Relaxed crystal structures

USb2O6 (C2/m), relaxed in PBE:
{"group": "C2/m", "cell": {"a": 13.701, "b": 4.035, "c": 5.513, "beta": 105.6}, "sites": [["U", "2a", 0, 0, 0], ["Sb", "4i", 0.311, 0, 0.2466], ["O", "4i", 0.0876, 0, 0.3151], ["O", "4i", 0.1955, 0, 0.9068], ["O", "4i", 0.434, 0, 0.1217]]}

U3Ni3Sb4 (I-43d), relaxed in PBE:
{"group": "I-43d", "cell": {"a": 9.404}, "sites": [["U", "12a", 0.375, 0, 0.25], ["Ni", "12b", 0.875, 0, 0.25], ["Sb", "16c", 0.0834, 0.0834, 0.0834]]}

U3Pt3Sb4 (I-43d), relaxed in PBE:
{"group": "I-43d", "cell": {"a": 9.76}, "sites": [["U", "12a", 0.375, 0, 0.25], ["Pt", "12b", 0.875, 0, 0.25], ["Sb", "16c", 0.0895, 0.0895, 0.0895]]}

U3Rh3Sb4 (I-43d), relaxed in PBE:
{"group": "I-43d", "cell": {"a": 9.607}, "sites": [["U", "12a", 0.375, 0, 0.25], ["Rh", "12b", 0.875, 0, 0.25], ["Sb", "16c", 0.0864, 0.0864, 0.0864]]}

U3Pd3Sb4 (I-43d), relaxed in PBE:
{"group": "I-43d", "cell": {"a": 9.746}, "sites": [["U", "12a", 0.375, 0, 0.25], ["Pd", "12b", 0.875, 0, 0.25], ["Sb", "16c", 0.0879, 0.0879, 0.0879]]}

USbTe (P4/nmm), relaxed in PBE:
{"group": "P4/nmm", "origin": 2, "cell": {"a": 4.324, "c": 9.12}, "sites": [["U", "2c", 0.25, 0.25, 0.2705], ["Sb", "2a", 0.75, 0.25, 0], ["Te", "2c", 0.25, 0.25, 0.631]]}

U3TiSb5 (P63/mcm), relaxed in PBE:
{"group": "P6_3/mcm", "cell": {"a": 9.147, "c": 6.133}, "sites": [["U", "6g", 0.6119, 0, 0.25], ["Ti", "2b", 0, 0, 0], ["Sb", "6g", 0.2619, 0, 0.25], ["Sb", "4d", "1/3", "2/3", 0]]}

U3HfSb5 (P63/mcm), relaxed in PBE:
{"group": "P6_3/mcm", "cell": {"a": 9.233, "c": 6.193}, "sites": [["U", "6g", 0.6131, 0, 0.25], ["Hf", "2b", 0, 0, 0], ["Sb", "6g", 0.2699, 0, 0.25], ["Sb", "4d", "1/3", "2/3", 0]]}

U3MnSb5 (P63/mcm), relaxed in PBE:
{"group": "P6_3/mcm", "cell": {"a": 9.13, "c": 6.102}, "sites": [["U", "6g", 0.6118, 0, 0.25], ["Mn", "2b", 0, 0, 0], ["Sb", "6g", 0.2575, 0, 0.25], ["Sb", "4d", "1/3", "2/3", 0]]}

U3VSb5 (P63/mcm), relaxed in PBE:
{"group": "P6_3/mcm", "cell": {"a": 9.093, "c": 6.134}, "sites": [["U", "6g", 0.6104, 0, 0.25], ["V", "2b", 0, 0, 0], ["Sb", "6g", 0.2562, 0, 0.25], ["Sb", "4d", "1/3", "2/3", 0]]}

USbO5 (Pmma), relaxed in PBE:
{"group": "Pmma", "cell": {"a": 7.565, "b": 4.025, "c": 6.606}, "sites": [["U", "2e", 0.25, 0, 0.0353], ["Sb", "2c", 0, 0, 0.5], ["O", "2f", 0.25, 0.5, 0.0395], ["O", "2d", 0, 0.5, 0.5], ["O", "2e", 0.25, 0, 0.3991], ["O", "4i", 0.0426, 0, 0.8066]]}

U3Co3Sb4 (I-43d), relaxed in PBE:
{"group": "I-43d", "cell": {"a": 9.303}, "sites": [["U", "12a", 0.375, 0, 0.25], ["Co", "12b", 0.875, 0, 0.25], ["Sb", "16c", 0.0827, 0.0827, 0.0827]]}

U3Fe3Sb4 (I-43d), relaxed in PBE:
{"group": "I-43d", "cell": {"a": 9.33}, "sites": [["U", "12a", 0.375, 0, 0.25], ["Fe", "12b", 0.875, 0, 0.25], ["Sb", "16c", 0.0824, 0.0824, 0.0824]]}

UNiSb (F-43m), relaxed in PBE:
{"group": "F-43m", "cell": {"a": 6.393}, "sites": [["U", "4a", 0, 0, 0], ["Sb", "4b", 0.5, 0.5, 0.5], ["Ni", "4c", 0.25, 0.25, 0.25]]}

UNiSn (F-43m), relaxed in PBE:
{"group": "F-43m", "cell": {"a": 6.4}, "sites": [["U", "4a", 0, 0, 0], ["Sn", "4b", 0.5, 0.5, 0.5], ["Ni", "4c", 0.25, 0.25, 0.25]]}
